Relaxed structures from a DFT study of Mg in place of Al paired with Hf in place of Al at the 180° domain wall on (10-10) in wurtzite AlN

They can include metastable forms and reference structures, such as a clean host or a free molecule. Learned potentials proposed many of the starting structures, and made any amorphous part.

The defect with the wall at one place (Al106HfMgN108), relaxed in r2SCAN+rVV10:
216
Lattice="9.9454 0 0 0 9.3111 0 -0.0006 1.5534 24.2525" pbc="T T T"
N 2.714 2.242 0.944
Al 4.633 2.242 0.946
N 7.685 2.242 0.947
Al 9.604 2.242 0.95
N 2.714 5.345 0.947
Al 4.633 5.345 0.949
N 2.714 8.45 0.945
Al 4.633 8.45 0.947
N 7.685 8.45 0.949
N 7.684 5.345 0.952
Al 9.603 5.345 0.958
Al 9.604 8.451 0.952
N 0.244 0.691 1.817
Al 2.13 0.691 1.8
N 5.216 0.691 1.815
Al 7.102 0.691 1.801
N 0.244 3.792 1.82
Al 2.131 3.793 1.801
N 5.216 3.793 1.817
Al 7.102 3.793 1.803
N 0.244 6.899 1.818
Al 2.131 6.898 1.8
N 5.215 6.898 1.816
Al 7.102 6.898 1.803
N 2.723 0.69 3.601
Al 4.618 0.69 3.604
N 7.695 0.69 3.603
Al 9.59 0.69 3.604
N 2.723 3.792 3.602
Al 4.618 3.792 3.605
N 7.695 3.792 3.604
Al 9.59 3.792 3.606
N 2.723 6.896 3.602
Al 4.618 6.896 3.605
N 7.695 6.896 3.603
Al 9.59 6.897 3.604
N 0.236 2.24 4.494
Al 2.131 2.24 4.482
N 5.209 2.241 4.495
Al 7.104 2.24 4.484
N 0.236 5.344 4.492
Al 2.131 5.344 4.481
N 5.209 5.344 4.494
Al 7.104 5.344 4.483
N 0.236 8.449 4.489
Al 2.131 8.449 4.48
N 5.209 8.449 4.493
Al 7.103 8.449 4.482
N 2.73 2.24 6.28
Al 4.616 2.24 6.288
N 7.702 2.239 6.282
Al 9.588 2.238 6.285
N 2.731 5.342 6.279
Al 4.617 5.343 6.287
N 7.702 5.344 6.282
Al 9.588 5.344 6.283
N 2.731 8.448 6.277
Al 4.616 8.448 6.285
N 7.701 8.447 6.278
Al 9.588 8.447 6.278
N 0.229 0.684 7.14
Al 2.149 0.687 7.137
Al 7.115 0.686 7.14
N 0.227 3.792 7.142
Al 2.146 3.792 7.138
Al 7.117 3.792 7.142
N 0.23 6.898 7.137
Al 2.15 6.896 7.135
N 5.196 6.896 7.149
Al 7.115 6.897 7.138
N 5.196 0.688 7.151
N 5.198 3.792 7.153
Al 0.324 0.675 9.007
N 2.243 0.684 9.02
Al 5.295 0.685 9.024
N 7.213 0.683 9.019
Al 0.321 3.79 9.01
N 2.241 3.79 9.021
Al 5.298 3.791 9.026
N 7.217 3.791 9.024
Al 0.325 6.902 9.002
N 2.244 6.896 9.017
Al 5.295 6.897 9.022
N 7.212 6.898 9.017
Al 2.828 2.237 9.873
N 4.713 2.238 9.893
Al 7.797 2.232 9.871
N 9.684 2.226 9.859
Al 2.828 5.344 9.872
N 4.712 5.344 9.892
Al 7.796 5.349 9.87
N 9.684 5.355 9.859
Al 2.827 8.445 9.882
N 4.713 8.445 9.897
Al 7.796 8.445 9.881
N 9.685 8.441 9.887
Al 0.344 2.204 11.629
Al 0.347 5.372 11.627
N 2.238 2.241 11.681
Al 5.315 2.225 11.682
N 7.204 2.224 11.672
N 2.24 5.341 11.681
Al 5.315 5.358 11.68
N 7.203 5.359 11.669
Al 0.342 8.437 11.676
N 2.234 8.442 11.682
Al 5.314 8.446 11.688
N 7.211 8.444 11.68
N 9.65 3.793 12.42
Al 2.871 3.79 12.55
Al 7.747 3.793 12.533
N 4.759 3.793 12.574
Al 2.824 6.897 12.583
N 4.72 6.897 12.584
Al 7.793 6.898 12.583
N 9.701 6.884 12.585
Al 2.824 9.994 12.58
N 4.718 9.995 12.577
Al 7.798 9.992 12.58
N 9.702 9.987 12.559
Hf 0.283 3.803 14.371
N 2.335 3.792 14.371
Al 5.338 3.799 14.38
N 7.268 3.811 14.368
Al 0.342 6.944 14.391
N 2.238 6.892 14.378
Al 5.31 6.911 14.38
N 7.201 6.913 14.368
Al 0.343 9.96 14.365
N 2.244 10.004 14.372
Al 5.313 9.986 14.373
N 7.195 9.98 14.361
N 9.608 2.137 15.214
Al 2.891 2.214 15.304
N 4.784 2.241 15.262
Al 7.74 2.205 15.296
Al 2.869 5.37 15.304
N 4.755 5.351 15.28
Al 7.742 5.391 15.316
N 4.713 8.449 15.279
Al 2.821 8.453 15.293
Al 7.796 8.454 15.289
N 9.694 8.454 15.286
N 9.642 5.47 15.361
Mg 0.33 2.22 17.14
N 2.37 2.245 17.064
Al 5.3 2.244 17.098
N 7.206 2.245 17.09
N 2.24 5.354 17.07
Al 5.309 5.356 17.101
N 7.188 5.363 17.09
Al 5.308 8.449 17.083
N 7.196 8.444 17.067
Al 0.328 8.458 17.11
N 2.235 8.453 17.073
Al 0.335 5.383 17.157
Al 2.835 3.79 17.975
N 4.736 3.81 17.985
Al 7.799 3.811 17.993
N 9.654 3.905 18.036
Al 2.818 6.909 17.984
N 4.712 6.904 17.98
Al 7.801 6.91 17.988
N 9.693 6.92 18.007
Al 2.835 10.009 17.978
N 4.737 9.99 17.984
Al 7.797 9.988 17.997
N 9.644 9.89 18.061
Al 0.325 3.813 19.779
N 2.233 3.801 19.768
Al 5.307 3.8 19.78
N 7.197 3.799 19.785
Al 0.327 6.91 19.797
N 2.229 6.902 19.773
Al 5.305 6.903 19.776
N 7.204 6.904 19.775
Al 0.325 9.986 19.788
N 2.234 10.002 19.771
Al 5.305 10.002 19.781
N 7.193 10.003 19.789
Al 2.817 2.246 20.655
N 4.713 2.246 20.666
Al 7.799 2.245 20.662
N 9.693 2.247 20.673
Al 2.822 5.349 20.66
N 4.716 5.353 20.669
Al 7.801 5.35 20.666
N 9.692 5.36 20.696
N 4.715 8.45 20.672
N 9.691 8.445 20.709
Al 2.822 8.454 20.663
Al 7.8 8.455 20.671
Al 0.338 2.246 22.464
N 2.226 2.245 22.455
Al 5.311 2.245 22.46
N 7.198 2.245 22.459
N 2.228 5.349 22.458
Al 5.311 5.35 22.463
Al 0.34 5.352 22.477
N 7.198 5.351 22.46
Al 0.341 8.45 22.485
N 2.228 8.452 22.461
Al 5.311 8.452 22.466
N 7.196 8.451 22.464
Al 2.811 3.796 23.316
N 4.73 3.797 23.325
Al 7.784 3.797 23.319
N 9.703 3.796 23.333
Al 2.813 6.9 23.32
N 4.73 6.9 23.329
Al 7.785 6.9 23.324
N 9.705 6.899 23.345
Al 2.811 10.006 23.317
N 4.73 10.005 23.326
Al 7.784 10.005 23.321
N 9.704 10.008 23.335

The defect with the wall at one place (Al106HfMgN108), relaxed in r2SCAN+rVV10:
216
Lattice="9.9454 0 0 0 9.3111 0 -0.0006 1.5534 24.2525" pbc="T T T"
N 2.728 2.241 0.925
Al 4.645 2.24 0.93
N 7.697 2.24 0.926
Al 9.615 2.246 0.911
N 2.728 5.337 0.927
Al 4.645 5.339 0.932
N 7.697 5.338 0.928
Al 9.616 5.33 0.915
N 2.724 8.445 0.932
Al 4.643 8.445 0.934
N 7.699 8.445 0.929
Al 9.619 8.444 0.919
N 0.256 0.698 1.767
Al 2.144 0.693 1.778
N 5.228 0.688 1.801
Al 7.112 0.688 1.78
N 0.255 3.784 1.795
Al 2.144 3.788 1.789
N 5.227 3.789 1.805
Al 7.113 3.788 1.791
N 0.257 6.881 1.767
Al 2.144 6.887 1.78
N 5.228 6.893 1.802
Al 7.113 6.891 1.782
Al 9.593 0.715 3.536
Al 9.597 6.858 3.538
N 2.737 0.702 3.577
Al 4.626 0.701 3.589
N 7.7 0.684 3.59
N 2.73 3.787 3.588
Al 4.626 3.789 3.597
N 7.706 3.786 3.591
Al 9.598 3.781 3.584
N 2.736 6.878 3.581
Al 4.625 6.88 3.591
N 7.702 6.896 3.59
N 0.29 8.447 4.329
Al 2.193 8.447 4.441
N 0.239 2.227 4.494
Al 2.147 2.242 4.491
N 5.221 2.24 4.492
Al 7.116 2.24 4.492
N 0.238 5.33 4.468
Al 2.142 5.335 4.489
N 5.222 5.338 4.486
Al 7.117 5.337 4.489
N 5.181 8.448 4.483
Al 7.069 8.445 4.458
N 7.702 2.235 6.287
N 2.739 2.256 6.277
Al 4.63 2.255 6.289
Al 9.597 2.288 6.3
N 2.745 5.324 6.27
Al 4.627 5.329 6.282
N 7.696 5.347 6.281
Al 9.597 5.303 6.274
N 7.606 8.446 6.28
N 2.671 8.465 6.277
Al 4.602 8.454 6.289
Hf 9.656 8.458 6.28
N 0.332 6.791 7.123
Al 2.198 0.735 7.225
N 5.185 0.694 7.189
Al 7.071 0.714 7.213
N 0.245 3.797 7.195
Al 2.144 3.797 7.198
N 5.227 3.793 7.188
Al 7.119 3.796 7.201
Al 2.199 6.86 7.205
N 5.157 6.895 7.171
Al 7.049 6.868 7.213
N 0.298 0.813 7.27
N 2.752 0.706 8.999
Al 4.631 0.699 9.009
N 7.699 0.697 8.979
N 2.744 3.788 8.975
Al 4.631 3.792 8.992
N 7.705 3.796 8.982
Al 9.611 3.801 9.018
N 2.733 6.899 8.999
Al 4.639 6.898 9.007
N 7.57 6.899 8.972
Mg 9.609 6.874 9.049
Al 9.604 0.726 9.066
N 5.228 2.248 9.888
N 0.247 2.264 9.916
Al 2.139 2.253 9.897
Al 7.122 2.252 9.893
Al 2.143 5.331 9.906
N 5.203 5.333 9.892
Al 7.105 5.352 9.886
Al 7.105 8.444 9.884
Al 2.14 8.465 9.901
N 5.204 8.464 9.893
N 0.285 8.559 9.944
N 0.295 5.233 9.969
N 2.736 2.248 11.684
Al 4.635 2.246 11.684
N 7.71 2.245 11.681
Al 9.612 2.253 11.706
N 2.747 5.346 11.697
Al 4.635 5.345 11.689
N 7.706 5.345 11.679
Al 9.615 5.329 11.696
N 2.743 8.453 11.693
Al 4.633 8.454 11.688
N 7.707 8.455 11.675
Al 9.615 8.467 11.688
N 0.249 3.789 12.617
Al 2.139 3.799 12.579
N 5.225 3.793 12.58
Al 7.118 3.798 12.571
N 0.247 6.901 12.58
Al 2.141 6.899 12.57
N 5.227 6.901 12.574
Al 7.122 6.901 12.563
N 0.247 10.014 12.604
Al 2.139 10.004 12.574
N 5.223 10.007 12.577
Al 7.118 10.003 12.568
N 2.743 3.794 14.372
Al 4.629 3.795 14.374
N 7.711 3.795 14.369
Al 9.599 3.794 14.392
N 2.742 6.899 14.367
Al 4.629 6.899 14.368
N 7.714 6.9 14.362
Al 9.602 6.9 14.372
N 2.742 10.005 14.368
Al 4.628 10.004 14.371
N 7.712 10.004 14.366
Al 9.599 10.006 14.385
Al 2.154 2.243 15.232
N 5.209 2.243 15.237
Al 7.127 2.243 15.228
Al 2.156 5.348 15.229
N 5.21 5.349 15.234
Al 7.128 5.349 15.225
N 0.236 5.351 15.243
N 0.236 8.451 15.24
Al 2.156 8.451 15.227
N 5.21 8.451 15.233
Al 7.129 8.45 15.224
N 0.235 2.243 15.253
Al 0.337 2.242 17.118
N 2.256 2.242 17.112
Al 5.307 2.242 17.109
N 7.226 2.242 17.108
Al 0.336 5.348 17.112
N 2.255 5.346 17.109
Al 5.308 5.347 17.107
N 7.227 5.347 17.106
Al 0.336 8.45 17.11
Al 5.308 8.45 17.106
N 7.227 8.45 17.105
N 2.255 8.45 17.108
Al 2.839 3.795 17.963
N 4.725 3.795 17.976
Al 7.81 3.794 17.96
N 9.696 3.795 17.979
Al 2.838 6.899 17.962
N 4.725 6.898 17.976
Al 7.81 6.898 17.96
N 9.696 6.899 17.978
Al 2.839 10.001 17.963
N 4.725 10.001 17.977
Al 7.81 10.001 17.961
N 9.696 10 17.98
Al 0.35 3.793 19.765
N 2.245 3.793 19.764
Al 5.323 3.793 19.765
N 7.218 3.793 19.762
Al 0.35 6.898 19.764
N 2.245 6.898 19.763
Al 5.323 6.898 19.764
N 7.217 6.897 19.761
Al 0.35 9.999 19.766
N 2.245 10 19.765
Al 5.323 10 19.765
N 7.218 10 19.762
Al 2.836 2.241 20.644
Al 7.809 2.241 20.642
Al 2.837 5.345 20.642
Al 7.809 5.345 20.641
N 9.704 5.346 20.65
Al 2.837 8.448 20.645
Al 7.809 8.448 20.643
N 4.731 2.241 20.655
N 9.704 2.241 20.652
N 4.731 5.346 20.653
N 4.732 8.449 20.656
N 9.704 8.448 20.654
Al 0.352 2.241 22.443
N 2.239 2.24 22.442
Al 5.324 2.24 22.447
N 7.21 2.239 22.439
Al 0.352 5.344 22.439
N 2.239 5.344 22.439
Al 5.324 5.345 22.445
N 7.209 5.345 22.437
Al 0.352 8.446 22.445
N 2.239 8.447 22.443
Al 5.324 8.448 22.448
N 7.21 8.448 22.441
Al 2.825 3.793 23.299
N 4.745 3.793 23.31
Al 7.79 3.793 23.296
N 9.71 3.795 23.298
Al 2.825 6.894 23.301
N 4.744 6.896 23.312
Al 7.791 6.895 23.298
N 9.711 6.892 23.301
Al 2.823 9.999 23.302
N 4.742 10 23.314
Al 7.794 9.999 23.299
N 9.713 10 23.303

The defect with the wall at one place (Al106HfMgN108), relaxed in r2SCAN+rVV10:
216
Lattice="9.9454 0 0 0 9.3111 0 -0.0006 1.5534 24.2525" pbc="T T T"
N 2.716 2.24 0.939
Al 4.635 2.241 0.94
N 7.688 2.24 0.941
Al 9.607 2.24 0.941
N 2.717 5.345 0.939
Al 4.635 5.345 0.939
N 7.688 5.344 0.94
Al 9.607 5.345 0.94
N 2.717 8.449 0.938
Al 4.635 8.449 0.939
N 7.688 8.449 0.939
Al 9.607 8.449 0.939
N 0.247 0.689 1.808
Al 2.133 0.689 1.793
N 5.219 0.689 1.809
Al 7.105 0.689 1.794
N 0.247 3.793 1.806
Al 2.133 3.793 1.792
N 5.219 3.793 1.808
Al 7.105 3.792 1.794
N 0.247 6.897 1.803
Al 2.134 6.897 1.791
N 5.219 6.897 1.807
Al 7.105 6.897 1.791
N 2.726 0.687 3.595
Al 4.621 0.688 3.597
N 7.698 0.688 3.596
Al 9.594 0.687 3.595
N 2.726 3.792 3.594
Al 4.621 3.792 3.597
N 7.698 3.792 3.595
Al 9.593 3.792 3.593
N 2.727 6.896 3.591
Al 4.621 6.896 3.595
N 7.697 6.896 3.592
Al 9.593 6.896 3.588
N 0.238 2.24 4.48
Al 2.134 2.24 4.472
N 5.213 2.24 4.487
Al 7.108 2.24 4.476
N 0.239 5.347 4.475
Al 2.135 5.345 4.472
N 5.212 5.345 4.485
Al 7.106 5.345 4.473
N 0.239 8.443 4.478
Al 2.135 8.445 4.474
N 5.211 8.447 4.487
Al 7.106 8.446 4.475
N 2.736 2.239 6.269
Al 4.621 2.239 6.278
N 7.704 2.239 6.279
Al 9.592 2.239 6.272
N 2.735 5.347 6.269
Al 4.62 5.347 6.278
N 7.704 5.345 6.269
Al 9.59 5.349 6.262
N 2.735 8.442 6.271
Al 4.62 8.443 6.28
N 7.704 8.444 6.272
Al 9.59 8.437 6.266
N 0.24 0.677 7.11
Al 2.158 0.685 7.125
N 5.195 0.686 7.144
Al 7.115 0.682 7.133
N 0.241 3.801 7.109
Al 2.16 3.793 7.124
N 5.194 3.793 7.143
Al 7.114 3.796 7.13
N 0.228 6.89 7.139
Al 2.149 6.893 7.137
N 5.201 6.894 7.148
Al 7.12 6.894 7.14
Al 0.318 0.651 8.965
N 2.241 0.69 9.015
Al 5.297 0.674 9.02
N 7.208 0.671 9.013
Al 0.323 3.822 8.963
N 2.243 3.789 9.014
Al 5.296 3.806 9.017
N 7.207 3.809 9.009
Al 0.322 6.885 9.013
N 2.239 6.891 9.018
Al 5.297 6.894 9.025
N 7.218 6.892 9.018
N 9.635 2.241 9.726
Al 7.747 2.241 9.838
Al 2.868 2.239 9.852
N 4.746 2.242 9.887
Al 2.823 5.345 9.889
N 4.708 5.346 9.898
Al 7.792 5.347 9.892
N 9.688 5.333 9.902
Al 2.822 8.443 9.885
N 4.707 8.443 9.891
Al 7.797 8.439 9.89
N 9.689 8.434 9.875
N 2.329 2.24 11.682
Al 5.336 2.248 11.695
Hf 0.281 2.252 11.68
N 7.264 2.259 11.68
N 2.234 5.34 11.689
Al 0.342 5.392 11.708
Al 5.308 5.36 11.697
N 7.196 5.361 11.681
Al 0.342 8.408 11.682
Al 5.31 8.434 11.689
N 7.19 8.429 11.674
N 2.24 8.452 11.683
N 9.605 9.899 12.525
Al 2.864 3.818 12.615
N 4.75 3.799 12.591
Al 7.737 3.839 12.627
Al 2.815 6.901 12.603
N 4.709 6.898 12.591
Al 7.79 6.902 12.601
N 9.69 6.902 12.599
Al 2.885 9.974 12.614
N 4.779 10 12.574
Al 7.735 9.966 12.607
N 9.639 3.916 12.672
N 2.237 3.802 14.382
Al 5.305 3.804 14.412
N 7.184 3.811 14.402
Al 0.325 6.906 14.422
N 2.231 6.901 14.385
Al 5.305 6.898 14.396
N 7.192 6.893 14.379
N 2.367 10.005 14.375
Al 5.296 10.003 14.41
N 7.202 10.004 14.402
Al 0.332 3.831 14.469
Mg 0.327 9.98 14.452
Al 2.831 2.238 15.288
N 4.732 2.258 15.296
Al 7.795 2.259 15.305
N 9.65 2.353 15.348
Al 2.814 5.357 15.297
N 4.708 5.353 15.291
Al 7.797 5.358 15.301
N 9.689 5.368 15.318
N 4.733 8.438 15.296
Al 7.793 8.437 15.31
Al 2.831 8.457 15.29
N 9.64 8.339 15.372
N 2.229 2.249 17.079
Al 5.305 2.248 17.09
N 7.194 2.247 17.096
Al 0.323 2.261 17.09
Al 0.325 5.358 17.107
N 2.226 5.35 17.085
Al 5.303 5.351 17.087
N 7.2 5.352 17.087
Al 0.323 8.435 17.099
N 2.23 8.45 17.083
Al 5.302 8.45 17.091
N 7.189 8.451 17.1
Al 2.815 3.797 17.977
N 4.713 3.801 17.98
Al 7.795 3.798 17.982
N 9.689 3.808 18.007
Al 2.816 6.902 17.98
N 4.712 6.898 17.983
Al 7.794 6.903 17.986
N 9.687 6.894 18.02
Al 2.811 10.005 17.972
N 4.709 10.005 17.978
Al 7.793 10.005 17.978
N 9.689 10.006 17.984
Al 0.333 3.8 19.783
N 2.232 3.798 19.773
Al 5.304 3.798 19.769
N 7.201 3.799 19.774
Al 0.334 6.898 19.79
N 2.232 6.9 19.776
Al 5.304 6.9 19.771
N 7.2 6.899 19.778
Al 0.331 10.005 19.77
N 2.23 10.005 19.77
Al 5.304 10.004 19.766
N 7.202 10.005 19.773
Al 2.824 2.244 20.654
N 4.718 2.245 20.663
Al 7.797 2.245 20.655
N 9.691 2.245 20.669
Al 2.825 5.348 20.658
N 4.718 5.348 20.666
Al 7.797 5.348 20.66
N 9.691 5.348 20.682
Al 2.824 8.454 20.655
N 4.718 8.454 20.663
Al 7.796 8.453 20.657
N 9.691 8.455 20.672
Al 0.34 2.244 22.459
N 2.227 2.244 22.451
Al 5.313 2.244 22.455
N 7.199 2.244 22.452
Al 0.341 5.347 22.466
N 2.228 5.347 22.454
Al 5.313 5.348 22.458
N 7.199 5.347 22.455
Al 0.34 8.453 22.46
N 2.227 8.452 22.452
Al 5.313 8.452 22.455
N 7.199 8.452 22.453
Al 2.813 3.795 23.312
N 4.732 3.795 23.321
Al 7.785 3.795 23.313
N 9.704 3.794 23.325
Al 2.813 6.9 23.311
N 4.732 6.9 23.32
Al 7.785 6.9 23.312
N 9.704 6.901 23.323
Al 2.813 10.004 23.31
N 4.732 10.004 23.319
Al 7.785 10.004 23.311
N 9.704 10.004 23.322

The defect with the wall at one place (Al106HfMgN108), relaxed in r2SCAN+rVV10:
216
Lattice="9.9454 0 0 0 9.3111 0 -0.0006 1.5534 24.2525" pbc="T T T"
N 2.717 2.24 0.939
Al 4.636 2.241 0.939
N 7.689 2.24 0.941
Al 9.608 2.24 0.94
N 2.717 5.344 0.938
Al 4.636 5.345 0.939
N 7.689 5.344 0.94
Al 9.608 5.345 0.938
N 2.717 8.449 0.938
Al 4.636 8.449 0.939
N 7.689 8.449 0.939
Al 9.608 8.449 0.938
N 0.248 0.688 1.806
Al 2.135 0.688 1.794
N 5.22 0.689 1.809
Al 7.106 0.689 1.795
N 0.248 3.793 1.804
Al 2.135 3.792 1.792
N 5.22 3.793 1.808
Al 7.106 3.792 1.794
N 0.249 6.897 1.801
Al 2.135 6.897 1.791
N 5.22 6.897 1.807
Al 7.106 6.897 1.792
N 2.728 0.687 3.594
Al 4.622 0.688 3.596
N 7.7 0.687 3.596
Al 9.595 0.686 3.592
N 2.728 3.791 3.593
Al 4.622 3.791 3.595
N 7.7 3.791 3.595
Al 9.595 3.792 3.59
N 2.73 6.895 3.59
Al 4.623 6.896 3.595
N 7.7 6.895 3.592
Al 9.594 6.895 3.584
N 0.243 2.239 4.477
Al 2.141 2.239 4.477
N 5.215 2.24 4.488
Al 7.113 2.239 4.481
N 0.244 5.347 4.472
Al 2.142 5.345 4.475
N 5.215 5.343 4.486
Al 7.111 5.344 4.478
N 0.243 8.442 4.474
Al 2.142 8.444 4.477
N 5.215 8.447 4.487
Al 7.111 8.446 4.479
N 2.73 2.238 6.275
Al 4.628 2.239 6.276
N 7.704 2.239 6.278
Al 9.603 2.237 6.261
N 2.733 5.345 6.271
Al 4.629 5.344 6.274
N 7.701 5.345 6.273
Al 9.598 5.351 6.252
N 2.732 8.441 6.273
Al 4.629 8.444 6.277
N 7.701 8.443 6.275
Al 9.599 8.433 6.256
N 0.247 0.671 7.133
N 0.249 3.804 7.131
Al 2.143 3.796 7.15
Al 2.142 0.681 7.15
N 5.218 0.688 7.171
Al 7.109 0.684 7.157
N 5.216 3.791 7.171
Al 7.108 3.793 7.155
N 0.241 6.889 7.165
Al 2.138 6.892 7.161
N 5.217 6.893 7.172
Al 7.11 6.893 7.165
Al 9.593 0.642 8.906
N 2.75 0.68 8.947
N 2.748 3.799 8.949
Al 9.591 3.826 8.899
Al 4.638 0.683 8.969
N 7.71 0.679 8.957
Al 4.637 3.796 8.969
N 7.71 3.799 8.952
N 2.735 6.888 8.956
Al 4.621 6.892 8.966
N 7.71 6.892 8.961
Al 9.598 6.886 8.962
N 0.256 2.237 9.665
Al 2.196 2.238 9.78
N 5.224 2.241 9.844
Al 7.136 2.241 9.813
N 0.234 5.33 9.841
Al 2.159 5.341 9.834
N 5.199 5.345 9.837
Al 7.118 5.348 9.837
N 0.248 8.435 9.814
Al 2.166 8.442 9.826
N 5.196 8.442 9.83
Al 7.116 8.439 9.836
N 2.258 2.244 11.684
Al 5.337 2.25 11.723
Hf 0.174 2.252 11.695
N 7.321 2.261 11.704
N 2.247 5.346 11.712
Al 0.332 5.397 11.733
Al 5.286 5.359 11.721
N 7.197 5.365 11.71
Al 0.334 8.402 11.703
Al 5.284 8.437 11.715
N 7.185 8.428 11.707
N 2.256 8.452 11.702
N 9.592 9.869 12.539
Al 2.84 3.807 12.599
N 4.729 3.791 12.589
Al 7.741 3.859 12.64
Al 2.818 6.903 12.6
N 4.698 6.898 12.595
Al 7.792 6.904 12.598
N 9.681 6.903 12.601
Al 7.737 9.948 12.618
Al 2.862 9.989 12.598
N 4.757 10.012 12.571
N 9.628 3.944 12.69
N 2.232 3.803 14.38
Al 5.293 3.805 14.416
N 7.171 3.813 14.408
Al 0.32 6.908 14.427
N 2.224 6.903 14.384
Al 5.303 6.899 14.4
N 7.189 6.894 14.382
N 2.364 10.008 14.371
Al 5.283 10.005 14.413
N 7.188 10.005 14.407
Al 0.331 3.836 14.476
Mg 0.328 9.979 14.457
Al 2.822 2.24 15.286
N 4.723 2.26 15.298
Al 7.786 2.26 15.306
N 9.642 2.354 15.344
Al 2.807 5.359 15.293
N 4.701 5.355 15.291
Al 7.79 5.361 15.304
N 9.683 5.372 15.324
N 4.726 8.439 15.295
Al 7.786 8.438 15.312
Al 2.824 8.459 15.286
N 9.634 8.341 15.375
Al 5.299 2.249 17.092
N 7.188 2.248 17.098
Al 0.316 2.262 17.089
N 2.222 2.25 17.078
Al 0.321 5.361 17.11
N 2.221 5.352 17.084
Al 5.297 5.353 17.087
N 7.194 5.354 17.09
Al 0.318 8.436 17.1
N 2.225 8.452 17.081
Al 5.297 8.452 17.091
N 7.183 8.452 17.102
Al 2.81 3.798 17.976
N 4.707 3.802 17.981
Al 7.79 3.799 17.983
N 9.684 3.809 18.007
Al 2.811 6.904 17.978
N 4.707 6.9 17.983
Al 7.789 6.905 17.988
N 9.683 6.896 18.022
Al 2.806 10.007 17.971
N 4.704 10.007 17.978
Al 7.788 10.006 17.979
N 9.684 10.008 17.984
Al 0.33 3.801 19.783
N 2.228 3.799 19.773
Al 5.301 3.799 19.769
N 7.198 3.799 19.775
Al 0.33 6.899 19.791
N 2.229 6.901 19.776
Al 5.3 6.901 19.771
N 7.196 6.9 19.78
Al 0.327 10.006 19.77
N 2.226 10.006 19.769
Al 5.3 10.005 19.766
N 7.199 10.005 19.774
Al 2.821 2.245 20.653
N 4.715 2.246 20.662
Al 7.794 2.246 20.656
N 9.688 2.245 20.669
Al 2.822 5.349 20.657
N 4.715 5.349 20.666
Al 7.794 5.349 20.66
N 9.688 5.348 20.681
Al 2.821 8.455 20.654
N 4.715 8.454 20.663
Al 7.793 8.454 20.657
N 9.688 8.457 20.672
Al 0.339 2.244 22.458
N 2.226 2.244 22.45
Al 5.311 2.245 22.454
N 7.198 2.245 22.452
Al 0.34 5.347 22.465
N 2.227 5.348 22.454
Al 5.311 5.348 22.457
N 7.197 5.348 22.456
Al 0.339 8.454 22.46
N 2.226 8.453 22.451
Al 5.311 8.453 22.455
N 7.197 8.452 22.453
Al 2.812 3.795 23.312
N 4.731 3.796 23.32
Al 7.784 3.795 23.313
N 9.703 3.795 23.324
Al 2.812 6.9 23.311
N 4.731 6.901 23.32
Al 7.784 6.9 23.312
N 9.703 6.901 23.322
Al 2.812 10.004 23.311
N 4.731 10.004 23.319
Al 7.783 10.004 23.311
N 9.703 10.005 23.321
